Relaxed point defects in Ba4RhPt3SbSi3 (R3)

Each is one defect in a periodic cell, named by the atoms that it adds and removes. Nearby atoms may have rearranged, and its site needn't be the most stable one. Unless it was free, the lattice is the bulk crystal's, which may come from another functional.

One Ba vacancy (Ba15Pt12Rh4Sb4Si12), relaxed in r2SCAN:
47
Lattice="0 0 11.5333 0 11.176 3.8444 -9.6787 5.588 -3.8444" pbc="T T T"
Pt -6.452 6.278 -1.566
Ba -8.429 9.192 -0.582
Ba -8.675 13.271 -0.592
Ba -3.71 4.994 -0.473
Si -7.4 5.884 0.559
Ba -0.022 0.022 1.649
Ba -4.769 8.281 1.684
Sb -4.822 2.831 2.006
Pt -2.213 2.506 2.315
Pt -5.912 5.244 2.278
Pt -1.606 9.11 2.283
Pt -7.076 10.829 2.26
Ba -8.603 7.769 3.246
Ba -3.515 11.965 3.278
Ba -7.255 13.833 3.252
Si -1.415 1.854 4.43
Si -5.776 6.267 4.404
Si -2.532 8.611 4.398
Si -6.248 10.253 4.389
Rh -4.854 8.398 4.693
Ba -4.778 2.856 5.453
Sb -9.663 5.614 5.837
Sb -0.039 5.582 5.814
Pt -7.042 5.245 6.127
Pt -1.01 8.049 6.14
Pt -6.424 11.887 6.093
Pt -1.601 3.464 6.171
Ba -3.478 6.32 7.002
Ba -7.238 8.254 7.11
Ba -3.737 10.559 7.098
Ba -8.34 14.751 7.107
Si -7.355 11.481 8.223
Si -2.536 3.076 8.3
Si -6.234 4.642 8.266
Si -0.916 9.037 8.284
Rh -9.638 11.187 8.534
Rh -0.019 11.175 8.538
Ba 0.001 5.595 9.343
Sb -4.834 8.373 9.674
Pt -5.853 10.832 9.944
Pt -1.007 2.459 10.007
Pt -2.207 8.025 9.998
Ba -2.436 11.037 10.964
Si -0.894 3.461 12.144
Si -1.366 7.455 12.132
Si -5.754 11.824 12.088
Rh -4.842 13.961 12.388

One Rh vacancy (Ba16Pt12Rh3Sb4Si12), relaxed in r2SCAN:
47
Lattice="0 0 11.5333 0 11.176 3.8444 -9.6787 5.588 -3.8444" pbc="T T T"
Pt -6.465 6.288 -1.59
Ba -8.366 9.188 -0.584
Si -7.255 5.948 0.569
Ba -4.823 8.404 1.633
Ba 0 0 1.772
Sb -4.829 2.801 1.983
Pt -2.213 2.433 2.254
Pt -5.86 5.233 2.297
Pt -1.622 9.08 2.279
Pt -7.056 10.828 2.288
Ba -8.541 7.758 3.226
Ba -2.437 5.477 3.266
Ba -3.51 11.936 3.262
Ba -7.217 13.827 3.26
Si -1.524 1.919 4.414
Si -5.729 6.232 4.428
Si -2.545 8.664 4.415
Si -6.25 10.235 4.425
Rh -4.845 8.377 4.694
Ba -9.668 11.151 5.478
Sb -0.011 5.594 5.828
Pt -1.602 3.485 6.141
Pt -7.053 5.231 6.124
Pt -1 8.043 6.099
Pt -6.452 11.873 6.133
Ba -3.525 6.327 7.11
Ba -7.266 8.248 7.107
Ba -3.774 10.513 7.105
Ba -8.368 14.694 7.071
Si -2.532 3.099 8.272
Si -6.231 4.64 8.259
Si -0.9 8.897 8.258
Si -7.369 11.471 8.269
Rh -4.832 2.791 8.539
Ba -4.866 13.973 9.322
Sb 0 0 9.668
Sb -4.839 8.369 9.672
Pt -1.004 2.453 9.968
Pt -2.217 8.046 9.986
Pt -5.85 10.827 9.977
Ba -2.448 11.076 10.915
Ba -3.717 4.96 10.955
Ba -8.581 13.344 10.951
Si -0.903 3.459 12.104
Si -1.417 7.434 12.117
Si -5.739 11.822 12.114
Rh -0.002 5.596 12.383

One Pt vacancy (Ba16Pt11Rh4Sb4Si12), relaxed in r2SCAN:
47
Lattice="0 0 11.5333 0 11.176 3.8444 -9.6787 5.588 -3.8444" pbc="T T T"
Ba -9.633 5.623 -2.25
Pt -6.42 6.304 -1.574
Ba -8.338 9.152 -0.603
Si -7.345 5.9 0.558
Rh -9.647 5.62 0.87
Ba -4.851 8.376 1.648
Sb -4.832 2.79 1.988
Sb -9.665 11.152 1.99
Pt -2.193 2.444 2.266
Pt -5.844 5.245 2.282
Pt -1.605 9.115 2.309
Pt -7.029 10.825 2.279
Ba -3.502 11.959 3.249
Ba -2.417 5.43 3.296
Ba -8.565 7.762 3.271
Ba -7.212 13.848 3.261
Si -1.397 1.855 4.406
Si -5.724 6.237 4.424
Si -2.505 8.666 4.43
Si -6.225 10.234 4.425
Rh -4.814 8.379 4.695
Ba -9.664 11.239 5.478
Sb -9.657 5.611 5.809
Pt -1.607 3.463 6.126
Pt -7.027 5.232 6.137
Pt -0.982 8.019 6.115
Pt -6.46 11.862 6.133
Ba -3.527 6.363 7.082
Ba -7.217 8.256 7.123
Ba -3.731 10.556 7.077
Ba -8.302 14.736 7.139
Si -0.752 9.108 8.145
Si -2.529 3.062 8.257
Si -6.213 4.647 8.279
Si -7.367 11.45 8.283
Ba -4.819 13.934 9.334
Sb -4.728 8.368 9.68
Pt -0.987 2.474 9.952
Pt -5.831 10.798 9.962
Ba -2.375 10.843 10.907
Ba -3.745 4.96 10.988
Ba -8.553 13.341 10.994
Si -0.886 3.445 12.095
Si -5.715 11.81 12.094
Si -1.378 7.419 12.273
Rh -0.002 5.595 12.36
Rh -4.825 13.957 12.386

One Si vacancy (Ba16Pt12Rh4Sb4Si11), relaxed in r2SCAN:
47
Lattice="0 0 11.5333 0 11.176 3.8444 -9.6787 5.588 -3.8444" pbc="T T T"
Ba -9.676 5.607 -2.216
Pt -6.479 6.303 -1.563
Ba -8.328 9.176 -0.59
Si -7.389 5.901 0.572
Ba -4.848 8.372 1.597
Pt -7.092 10.813 2.229
Pt -2.233 2.436 2.29
Pt -5.869 5.251 2.268
Pt -1.612 9.054 2.264
Ba -2.408 5.462 3.234
Ba -8.614 7.706 3.251
Ba -3.506 11.936 3.302
Ba -7.263 13.864 3.272
Si -6.285 10.083 4.293
Si -1.404 1.855 4.411
Si -5.749 6.219 4.415
Si -2.523 8.673 4.411
Rh -0.01 0.008 4.705
Rh -4.815 8.336 4.674
Sb -0.028 5.604 5.815
Pt -6.437 11.813 5.778
Sb -4.868 13.966 5.902
Pt -1.619 3.485 6.122
Pt -7.061 5.238 6.121
Pt -1.004 8.073 6.124
Ba -3.508 6.342 7.087
Ba -7.256 8.329 7.067
Ba -3.79 10.564 7.106
Ba -8.343 14.716 7.079
Si -2.497 3.112 8.283
Si -6.246 4.687 8.263
Si -0.911 9.051 8.27
Rh -4.802 2.884 8.595
Ba -0.004 5.6 9.327
Ba -4.812 13.946 9.403
Sb -4.83 8.358 9.596
Pt -0.998 2.444 9.988
Pt -2.213 8.02 9.957
Pt -5.64 10.791 10.269
Ba -8.595 13.302 10.925
Ba -3.75 4.942 10.975
Ba -2.42 11.045 10.959
Si -0.902 3.42 12.13
Si -1.38 7.441 12.083
Si -5.766 11.98 12.215
Rh -0.087 5.559 12.409
Sb -0.007 11.162 13.515

One Sb vacancy (Ba16Pt12Rh4Sb3Si12), relaxed in r2SCAN:
47
Lattice="0 0 11.5333 0 11.176 3.8444 -9.6787 5.588 -3.8444" pbc="T T T"
Pt -6.47 6.28 -1.57
Ba -8.341 9.13 -0.577
Si -7.389 5.882 0.566
Ba 0 0 1.502
Ba -4.858 8.384 1.598
Sb -9.671 11.189 1.949
Pt -5.838 5.237 2.232
Pt -2.203 2.433 2.275
Pt -1.74 8.975 2.251
Pt -7.05 10.821 2.252
Ba -2.418 5.455 3.245
Ba -3.481 11.956 3.21
Ba -8.635 7.766 3.326
Ba -7.28 13.835 3.267
Si -5.766 6.279 4.336
Si -1.399 1.836 4.411
Si -6.243 10.233 4.393
Si -2.537 8.744 4.459
Rh 0 0 4.701
Rh -4.843 8.394 4.679
Ba -9.667 11.191 5.443
Sb -4.831 13.957 5.793
Pt -1.616 3.501 6.076
Pt -6.903 5.182 6.095
Pt -1.005 8.051 6.119
Pt -6.461 11.871 6.096
Ba -3.516 6.355 7.09
Ba -7.262 8.212 7.055
Ba -3.736 10.563 7.111
Ba -8.314 14.771 7.17
Si -2.554 3.043 8.18
Si -7.374 11.466 8.237
Si -6.304 4.607 8.303
Si -0.89 9.046 8.255
Rh -9.667 11.173 8.524
Ba -4.832 13.953 9.287
Sb -4.855 8.382 9.638
Pt -1.036 2.607 9.94
Pt -2.224 8.026 9.921
Pt -5.846 10.836 9.941
Ba -3.745 4.954 10.934
Ba -8.614 13.359 10.899
Ba -2.408 10.991 11.014
Si -1.358 7.442 12.025
Si -0.838 3.413 12.147
Si -5.741 11.829 12.081
Rh -4.848 13.961 12.368
